Relaxed point defects in SnZn2Se4 (I-4)

Each is one defect in a periodic cell, named by the atoms that it adds and removes. Nearby atoms may have rearranged, and its site needn't be the most stable one. Unless it was free, the lattice is the bulk crystal's, which may come from another functional.

One interstitial Ag atom (AgSe32Sn8Zn16), relaxed in r2SCAN+rVV10 with the lattice free:
57
Lattice="-11.2766 0 0 0 -11.2766 0 -11.2766 -11.2766 11.3016" pbc="T T T"
Zn -8.461 -8.447 0.004
Zn -8.461 -2.824 0.004
Se -4.267 -9.688 1.409
Se -12.655 -1.583 1.409
Se -12.798 -6.985 1.539
Se -7.213 -6.981 1.545
Se -9.709 -4.29 1.545
Se -4.123 -4.286 1.539
Se -7.186 -12.655 1.556
Se -9.736 -9.893 1.556
Ag -14.099 -11.274 2.842
Zn -11.203 -8.36 2.773
Zn -5.719 -2.911 2.773
Zn -11.185 -14.17 2.912
Zn -5.737 -8.378 2.912
Se -9.81 -12.575 4.146
Se -7.111 -9.973 4.146
Se -9.806 -6.883 4.14
Se -4.204 -6.911 4.129
Se -12.718 -4.36 4.129
Se -7.115 -4.388 4.14
Se -4.409 -12.718 4.276
Se -12.513 -9.83 4.276
Zn -16.926 -16.912 5.681
Zn -11.272 -16.912 5.681
Sn -14.076 -14.142 5.71
Sn -8.444 -14.112 5.691
Zn -11.196 -11.333 5.743
Zn -17.003 -11.215 5.743
Sn -14.123 -8.406 5.71
Sn -8.478 -8.436 5.691
Se -18.207 -18.354 7.215
Se -12.564 -18.339 7.224
Se -15.634 -15.485 7.224
Se -9.991 -15.47 7.215
Se -18.217 -12.724 7.24
Se -12.572 -12.72 7.22
Se -15.626 -9.828 7.22
Se -9.981 -9.823 7.24
Zn -19.737 -16.912 8.493
Zn -14.099 -16.912 8.491
Zn -19.737 -11.274 8.495
Zn -14.099 -11.274 8.493
Se -15.55 -18.432 9.746
Se -12.649 -15.392 9.746
Se -18.31 -21.016 9.762
Se -9.903 -18.442 9.771
Se -18.296 -15.382 9.771
Se -15.545 -12.801 9.766
Se -9.888 -12.809 9.762
Se -12.653 -9.747 9.766
Zn -14.04 -19.647 11.243
Zn -14.158 -14.177 11.243
Sn -22.508 -22.527 11.277
Sn -22.538 -16.895 11.296
Sn -16.937 -16.929 11.296
Sn -16.967 -11.297 11.277
